Crystal record: Y2ZnAl3 (P3m1)

This crystal was derived from Y2ZnGa3 (P3m1; itself a constructed crystal) by replacing Ga by Al.

Method
The geometry is from r2SCAN (our DFT code, 500 eV cutoff) under symmetry constraints. Values from PBEsol (our DFT code) follow a separate relaxation.

Computing times, on virtual CPUs of a shared AMD EPYC server
Method | k-points | One run
r2SCAN (our DFT code) | 10×10×6 | 40 s on 1 CPU
PBEsol (our DFT code) | 10×10×6 | 30 s on 1 CPU
r2SCAN+SOC (our DFT code) | 10×10×6 | 96 s on 1 CPU
HSE06 (our DFT code) | 8×8×5 | 41 s on 4 CPUs
HSEsol+SOC (our DFT code) | 8×8×5 | 2.1 min on 12 CPUs
One run is the wall time to compute the 6-atom cell from scratch, at fixed geometry with those k-points, plus any analysis of its bands, orbitals and charges, which differs between methods.

The plasma energy is the unscreened one, from the bands' slopes on the Fermi surface, which was sampled on a fine grid of its own, and not on the k-mesh. It is not the plasmon's energy, which is shifted by transitions between bands. Among metals that have been measured, Drude fits to optical data mostly come within 10% of such values for simple and noble metals. They are up to about 40% lower for transition metals and their compounds, and lower still for strongly correlated ones. The mean over directions is a root mean square. The resistivity is only the part that phonons cause in a perfect, ordered crystal, by the Boltzmann equation with harmonic phonons and no thermal expansion. In tests, half of 74 compounds measured 1.1 to 2 times r2SCAN's value, or 1.2 to 2.1 times PBEsol's, in part from their defects. A quarter measured more, carbides often several times as much, and a few about a third less than was computed. The mean over directions is the inverse of the mean conductivity, and is near a polycrystal's value.

Structure
The crystal is trigonal (P3m1). Its primitive cell in JSON:
{"lattice_angstrom": [[4.5035, 0.0, 0.0], [-2.2518, 3.9002, 0.0], [0.0, 0.0, 7.106]], "species": ["Zn", "Al", "Al", "Al", "Y", "Y"], "fractional": [[0.3333, 0.6667, 0.2202], [0.3333, 0.6667, 0.7685], [0.6667, 0.3333, 0.2594], [0.6667, 0.3333, 0.7299], [0.0, 0.0, 0.0018], [0.0, 0.0, 0.4926]]}

Properties
Formation energy (eV/atom): r2SCAN gives −0.549, PBEsol gives −0.506
Volume per atom (Å³): r2SCAN gives 20.80, PBEsol gives 20.26
Resistivity from phonons at 300 K (mean over directions), in μΩ cm: r2SCAN gives 47.6, PBEsol gives 39.9
Drude plasma energy (mean over directions), in eV: r2SCAN gives 3.53, PBEsol gives 3.36

It has no band gap in r2SCAN, and the states at the Fermi level are mainly Y d. It has none in HSE06 or HSEsol+SOC either. TM in the program VASP has no result, as its relaxation didn't settle in 14 steps.

Stability
At 0 K, r2SCAN finds no imaginary vibration in a supercell of 192 atoms.